Relaxed structures from a DFT study of the step N-H* + SiMe3(NMe2) → N-SiMe3* + HNMe2 on α-cristobalite SiO2(101) with 4.9 NH2 per nm²

They can include metastable forms, forms that only their symmetry keeps from distorting, and reference structures, such as a clean host or a free molecule. Many lattices were held, and may come from another functional. Learned potentials proposed many of the starting structures, and made any amorphous part.

A slab (3 C, 32 H, 8 N, 56 O and 33 Si atoms), relaxed in r2SCAN+rVV10 with the first 40 atoms held:
132
Lattice="12.8567 0 0 -2.0524 12.6918 0 0 0 22" pbc="T T F"
H 7.08 2.814 4.75
H 3.353 5.987 4.75
H -0.375 9.16 4.75
H 8.755 12.333 4.75
H 1.73 0.184 5.224
H 10.859 3.357 5.224
H 7.132 6.53 5.224
H 3.405 9.703 5.224
O 5.86 1.102 6.082
Si 6.589 2.542 6.105
O 2.133 4.275 6.082
Si 2.862 5.715 6.105
O 11.262 7.448 6.082
Si -0.866 8.888 6.105
O 7.535 10.621 6.082
Si 8.264 12.061 6.105
O 9.267 0.518 6.524
O 5.539 3.691 6.524
O 1.812 6.864 6.524
O 10.941 10.037 6.524
Si 2.254 0.295 6.593
O 0 2.816 6.648
Si 11.383 3.467 6.593
O 9.129 5.989 6.648
Si 7.656 6.64 6.593
O 5.402 9.162 6.648
Si 3.929 9.813 6.593
O 1.675 12.335 6.648
O 2.383 1.84 7.04
O 11.512 5.013 7.04
O 7.785 8.186 7.04
O 4.058 11.358 7.04
Si 5.232 0.017 7.095
Si 1.505 3.19 7.095
Si 10.634 6.363 7.095
Si 6.907 9.536 7.095
O 7.806 2.577 7.164
O 4.078 5.75 7.164
O 0.351 8.923 7.164
O 9.481 12.096 7.164
Si 9.104 1.719 7.602
O 10.409 2.673 7.617
Si 5.377 4.892 7.603
O 6.682 5.846 7.617
Si 1.65 8.067 7.598
O 2.955 9.02 7.617
Si 10.778 11.238 7.603
O -0.773 12.192 7.617
O 5.272 0.65 8.575
O 1.526 3.828 8.578
O 10.662 7.007 8.569
O 6.94 10.17 8.576
O 8.901 1.151 9.102
O 5.177 4.327 9.105
O 1.448 7.496 9.096
O 10.576 10.671 9.103
Si 4.663 0.423 10.046
Si 10.059 6.775 10.042
O 0.162 2.167 10.084
Si 0.933 3.59 10.056
O 9.291 5.35 10.078
O 5.558 8.526 10.088
Si 6.337 9.944 10.05
O 1.829 11.699 10.083
O 3.642 1.631 10.368
O -0.101 4.775 10.427
O 9.027 7.968 10.385
O 5.314 11.147 10.387
Si 9.464 1.322 10.61
Si 5.739 4.498 10.615
Si 2.015 7.674 10.599
Si -1.716 10.835 10.612
O 10.937 0.676 10.738
O 7.214 3.858 10.745
O 3.484 7.023 10.733
O -0.241 10.193 10.735
O 9.579 2.876 11.047
O 2.127 9.226 11.042
O 5.858 0.449 11.133
Si 12.459 1.076 11.141
O 2.135 3.615 11.137
Si 8.739 4.259 11.14
O 5.847 6.051 11.056
O 11.266 6.813 11.113
Si 5.003 7.432 11.145
O 7.535 9.971 11.134
Si 1.278 10.604 11.141
O -1.607 12.388 11.058
Si 3.444 2.742 11.538
Si -0.298 5.937 11.549
Si 8.837 9.093 11.545
Si 5.111 12.27 11.546
O 8.47 0.538 11.623
O 4.745 3.707 11.623
O 1.016 6.888 11.602
O 10.148 10.045 11.621
N -0.181 1.734 12.705
N 8.975 4.913 12.7
N 5.211 8.085 12.708
N 1.493 11.254 12.704
H -0.381 2.722 12.83
H 8.792 5.906 12.83
H 5.023 9.077 12.836
H 1.322 12.25 12.831
N 3.203 1.963 13.038
N -0.546 5.305 13.108
N 8.589 8.345 13.058
N 4.859 11.522 13.057
H 11.329 5.058 13.244
H 2.228 1.848 13.298
H 7.613 8.235 13.318
H 3.884 11.418 13.321
H 12.314 1.211 13.491
H 8.617 4.393 13.49
H 2.542 5.718 13.509
H 4.849 7.561 13.494
H 1.125 10.736 13.491
H 3.758 2.26 13.826
H 9.144 8.65 13.842
H 5.426 11.804 13.841
H 0.711 8.158 13.985
H 2.192 4.209 14.345
C 2.092 5.296 14.413
Si 0.3 5.791 14.547
C 0.207 7.645 14.81
H -0.83 7.992 14.833
H 2.667 5.64 15.279
H 0.688 7.947 15.746
H -0.481 3.827 15.85
C -0.534 4.913 15.971
H 11.266 5.19 16.04
H -0.067 5.165 16.927

A slab (3 C, 32 H, 8 N, 56 O and 33 Si atoms), relaxed in rev-vdW-DF2 with the first 40 atoms held:
132
Lattice="12.8567 0 0 -2.0524 12.6918 0 0 0 22" pbc="T T F"
H 7.08 2.814 4.75
H 3.353 5.987 4.75
H -0.375 9.16 4.75
H 8.755 12.333 4.75
H 1.73 0.184 5.224
H 10.859 3.357 5.224
H 7.132 6.53 5.224
H 3.405 9.703 5.224
O 5.86 1.102 6.082
Si 6.589 2.542 6.105
O 2.133 4.275 6.082
Si 2.862 5.715 6.105
O 11.262 7.448 6.082
Si -0.866 8.888 6.105
O 7.535 10.621 6.082
Si 8.264 12.061 6.105
O 9.267 0.518 6.524
O 5.539 3.691 6.524
O 1.812 6.864 6.524
O 10.941 10.037 6.524
Si 2.254 0.295 6.593
O 0 2.816 6.648
Si 11.383 3.467 6.593
O 9.129 5.989 6.648
Si 7.656 6.64 6.593
O 5.402 9.162 6.648
Si 3.929 9.813 6.593
O 1.675 12.335 6.648
O 2.383 1.84 7.04
O 11.512 5.013 7.04
O 7.785 8.186 7.04
O 4.058 11.358 7.04
Si 5.232 0.017 7.095
Si 1.505 3.19 7.095
Si 10.634 6.363 7.095
Si 6.907 9.536 7.095
O 7.806 2.577 7.164
O 4.078 5.75 7.164
O 0.351 8.923 7.164
O 9.481 12.096 7.164
Si 9.105 1.715 7.624
O 10.419 2.674 7.65
Si 5.378 4.888 7.625
O 6.692 5.847 7.65
Si 1.651 8.062 7.619
O 2.965 9.021 7.65
Si 10.78 11.233 7.624
O -0.763 12.193 7.65
O 5.278 0.66 8.585
O 1.529 3.838 8.59
O 10.668 7.015 8.582
O 6.944 10.179 8.588
O 8.885 1.135 9.131
O 5.164 4.312 9.135
O 1.433 7.479 9.123
O 10.56 10.655 9.132
Si 4.652 0.427 10.061
O 0.159 2.151 10.098
Si 0.921 3.594 10.074
O 9.288 5.335 10.093
Si 10.049 6.777 10.06
O 5.556 8.509 10.103
Si 6.326 9.947 10.068
O 1.823 11.686 10.094
O 3.607 1.636 10.373
O -0.137 4.778 10.437
O 8.993 7.971 10.392
O 5.279 11.15 10.394
Si 9.47 1.299 10.647
Si 2.022 7.653 10.633
Si -1.71 10.811 10.648
Si 5.746 4.475 10.653
O 10.944 0.619 10.762
O 7.223 3.802 10.773
O 3.492 6.968 10.758
O -0.234 10.136 10.758
O 9.622 2.86 11.095
O 5.889 6.035 11.106
O 2.171 9.213 11.085
O -1.566 12.372 11.104
O 5.84 0.473 11.175
Si 12.467 1.057 11.176
O 2.117 3.639 11.18
Si 8.749 4.241 11.178
O 11.248 6.837 11.159
Si 5.012 7.413 11.183
O 7.519 9.994 11.178
Si 1.286 10.586 11.174
Si 3.423 2.734 11.574
Si -0.316 5.931 11.589
Si 8.817 9.085 11.582
Si 5.09 12.263 11.583
O 8.468 0.525 11.681
O 4.744 3.692 11.682
O 1.015 6.88 11.658
O 10.147 10.031 11.68
N 8.977 4.905 12.749
N 1.49 11.246 12.748
N -0.183 1.725 12.751
N 5.208 8.077 12.756
H -0.403 2.72 12.875
H 8.775 5.906 12.877
H 5.004 9.078 12.881
H 1.294 12.249 12.872
N 3.162 1.925 13.069
N 8.555 8.305 13.091
N 4.82 11.484 13.091
N -0.569 5.278 13.151
H 2.17 1.827 13.318
H 11.292 5.038 13.282
H 7.563 8.208 13.34
H 3.828 11.39 13.338
H 12.298 1.189 13.535
H 8.607 4.373 13.537
H 4.829 7.543 13.539
H 1.107 10.715 13.532
H 2.537 5.757 13.574
H 3.72 2.211 13.872
H 9.106 8.616 13.889
H 5.377 11.777 13.891
H 0.624 8.178 14.023
H 2.209 4.229 14.419
C 2.084 5.322 14.481
Si 0.271 5.788 14.603
C 0.139 7.651 14.863
H -0.914 7.977 14.902
H 2.643 5.685 15.36
H 0.631 7.966 15.799
H -0.477 3.798 15.917
C -0.552 4.892 16.037
H 11.235 5.152 16.109
H -0.08 5.158 16.997

A slab (3 C, 32 H, 8 N, 56 O and 33 Si atoms), relaxed in PBEsol with the first 40 atoms held:
132
Lattice="12.8567 0 0 -2.0524 12.6918 0 0 0 22" pbc="T T F"
H 7.08 2.814 4.75
H 3.353 5.987 4.75
H -0.375 9.16 4.75
H 8.755 12.333 4.75
H 1.73 0.184 5.224
H 10.859 3.357 5.224
H 7.132 6.53 5.224
H 3.405 9.703 5.224
O 5.86 1.102 6.082
Si 6.589 2.542 6.105
O 2.133 4.275 6.082
Si 2.862 5.715 6.105
O 11.262 7.448 6.082
Si -0.866 8.888 6.105
O 7.535 10.621 6.082
Si 8.264 12.061 6.105
O 9.267 0.518 6.524
O 5.539 3.691 6.524
O 1.812 6.864 6.524
O 10.941 10.037 6.524
Si 2.254 0.295 6.593
O 0 2.816 6.648
Si 11.383 3.467 6.593
O 9.129 5.989 6.648
Si 7.656 6.64 6.593
O 5.402 9.162 6.648
Si 3.929 9.813 6.593
O 1.675 12.335 6.648
O 2.383 1.84 7.04
O 11.512 5.013 7.04
O 7.785 8.186 7.04
O 4.058 11.358 7.04
Si 5.232 0.017 7.095
Si 1.505 3.19 7.095
Si 10.634 6.363 7.095
Si 6.907 9.536 7.095
O 7.806 2.577 7.164
O 4.078 5.75 7.164
O 0.351 8.923 7.164
O 9.481 12.096 7.164
Si 9.106 1.718 7.62
O 10.417 2.674 7.638
Si 5.38 4.891 7.621
O 6.69 5.847 7.638
Si 1.652 8.065 7.619
O 2.963 9.021 7.638
Si 10.782 11.236 7.62
O -0.765 12.194 7.638
O 5.271 0.65 8.584
O 1.52 3.825 8.589
O 10.666 7.004 8.58
O 6.939 10.169 8.586
O 8.898 1.168 9.138
O 5.174 4.342 9.14
O 1.447 7.512 9.136
O 10.575 10.684 9.137
Si 4.642 0.433 10.057
O 0.127 2.182 10.117
Si 0.912 3.606 10.073
O 9.266 5.355 10.1
Si 10.042 6.784 10.055
O 5.524 8.531 10.107
Si 6.314 9.952 10.061
O 1.793 11.708 10.1
O 3.618 1.656 10.357
O -0.116 4.812 10.422
O 9.003 7.992 10.367
O 5.288 11.171 10.371
Si 9.435 1.341 10.667
Si 5.714 4.516 10.668
Si 1.986 7.695 10.662
Si -1.744 10.852 10.667
O 10.91 0.686 10.828
O 7.192 3.869 10.827
O 3.457 7.036 10.833
O -0.268 10.204 10.828
O 9.559 2.895 11.129
O 5.828 6.07 11.131
O 11.237 6.841 11.15
O 2.109 9.25 11.118
O -1.628 12.407 11.129
O 5.827 0.469 11.166
Si 12.439 1.106 11.21
O 2.111 3.641 11.168
Si 8.722 4.291 11.205
Si 4.986 7.464 11.213
O 7.503 9.991 11.166
Si 1.26 10.638 11.207
Si 3.414 2.74 11.561
Si -0.332 5.939 11.588
Si 8.803 9.086 11.564
Si 5.077 12.263 11.567
O 8.433 0.546 11.68
O 4.717 3.712 11.68
O 0.98 6.908 11.676
O 10.11 10.054 11.676
N -0.159 1.783 12.771
N 8.991 4.981 12.756
N 5.246 8.152 12.765
N 1.521 11.326 12.758
H -0.369 2.786 12.879
H 8.799 5.993 12.858
H 5.057 9.163 12.867
H 1.345 12.34 12.858
N 3.128 1.913 13.039
N -0.647 5.243 13.118
N 8.514 8.277 13.051
N 4.787 11.454 13.053
H 2.12 1.824 13.245
H 11.191 5.048 13.186
H 7.504 8.196 13.251
H 3.777 11.374 13.254
H 12.313 1.266 13.564
H 8.609 4.477 13.557
H 4.863 7.646 13.565
H 1.129 10.826 13.559
H 2.403 5.804 13.724
H 3.644 2.223 13.862
H 9.024 8.605 13.871
H 5.3 11.774 13.874
H 0.36 8.09 14.224
H 2.082 4.174 14.355
C 1.928 5.249 14.551
Si 0.107 5.661 14.639
C -0.089 7.487 15.033
H -1.153 7.766 15.111
H 2.443 5.513 15.491
H 12.228 3.565 15.782
C 12.103 4.646 15.961
H 11.02 4.863 15.983
H 0.407 7.758 15.982
H -0.35 4.871 16.963
